Relaxed crystal structures

Zr2Ti3Sn4 (P63/mcm), relaxed in PBE:
{"group": "P6_3/mcm", "cell": {"a": 8.549, "c": 5.863}, "sites": [["Ti", "6g", 0.283, 0, 0.25], ["Sn", "2b", 0, 0, 0], ["Zr", "4d", "1/3", "2/3", 0], ["Sn", "6g", 0.6185, 0, 0.25]]}

Zr5Pt3Sn (P63/mcm), relaxed in PBE:
{"group": "P6_3/mcm", "cell": {"a": 8.686, "c": 5.63}, "sites": [["Zr", "6g", 0.2935, 0, 0.25], ["Sn", "2b", 0, 0, 0], ["Zr", "4d", "1/3", "2/3", 0], ["Pt", "6g", 0.5975, 0, 0.25]]}

Zr2Ti3GaSn3 (P63/mcm), relaxed in r2SCAN:
{"group": "P6_3/mcm", "cell": {"a": 8.401, "c": 5.753}, "sites": [["Ti", "6g", 0.2663, 0, 0.25], ["Ga", "2b", 0, 0, 0], ["Zr", "4d", "1/3", "2/3", 0], ["Sn", "6g", 0.6187, 0, 0.25]]}

Hf3Zr2Sn3B (P63/mcm), relaxed in r2SCAN:
{"group": "P6_3/mcm", "cell": {"a": 8.483, "c": 5.787}, "sites": [["Hf", "6g", 0.2273, 0, 0.25], ["B", "2b", 0, 0, 0], ["Zr", "4d", "1/3", "2/3", 0], ["Sn", "6g", 0.6016, 0, 0.25]]}

Zr2Nb3GaSn3 (P63/mcm), relaxed in PBE:
{"group": "P6_3/mcm", "cell": {"a": 8.469, "c": 5.768}, "sites": [["Nb", "6g", 0.2678, 0, 0.25], ["Ga", "2b", 0, 0, 0], ["Zr", "4d", "1/3", "2/3", 0], ["Sn", "6g", 0.6139, 0, 0.25]]}

Zr2Nb3Ga3Sn (P63/mcm), relaxed in PBE:
{"group": "P6_3/mcm", "cell": {"a": 8.266, "c": 5.684}, "sites": [["Nb", "6g", 0.295, 0, 0.25], ["Sn", "2b", 0, 0, 0], ["Zr", "4d", "1/3", "2/3", 0], ["Ga", "6g", 0.6239, 0, 0.25]]}

Hf3Zr2CoSn3 (P63/mcm), relaxed in r2SCAN:
{"group": "P6_3/mcm", "cell": {"a": 8.61, "c": 5.788}, "sites": [["Hf", "6g", 0.2487, 0, 0.25], ["Co", "2b", 0, 0, 0], ["Zr", "4d", "1/3", "2/3", 0], ["Sn", "6g", 0.6052, 0, 0.25]]}

Hf3Zr2RuSn3 (P63/mcm), relaxed in r2SCAN:
{"group": "P6_3/mcm", "cell": {"a": 8.68, "c": 5.85}, "sites": [["Hf", "6g", 0.2513, 0, 0.25], ["Ru", "2b", 0, 0, 0], ["Zr", "4d", "1/3", "2/3", 0], ["Sn", "6g", 0.6005, 0, 0.25]]}

Sc3Zr2Sn3B (P63/mcm), relaxed in PBE:
{"group": "P6_3/mcm", "cell": {"a": 8.628, "c": 5.869}, "sites": [["Sc", "6g", 0.2265, 0, 0.25], ["B", "2b", 0, 0, 0], ["Zr", "4d", "1/3", "2/3", 0], ["Sn", "6g", 0.6016, 0, 0.25]]}

Hf3Zr2NiSn3 (P63/mcm), relaxed in r2SCAN:
{"group": "P6_3/mcm", "cell": {"a": 8.585, "c": 5.803}, "sites": [["Hf", "6g", 0.2515, 0, 0.25], ["Ni", "2b", 0, 0, 0], ["Zr", "4d", "1/3", "2/3", 0], ["Sn", "6g", 0.6078, 0, 0.25]]}

Hf3Zr2FeSn3 (P63/mcm), relaxed in r2SCAN:
{"group": "P6_3/mcm", "cell": {"a": 8.613, "c": 5.813}, "sites": [["Hf", "6g", 0.2564, 0, 0.25], ["Fe", "2b", 0, 0, 0], ["Zr", "4d", "1/3", "2/3", 0], ["Sn", "6g", 0.6115, 0, 0.25]]}
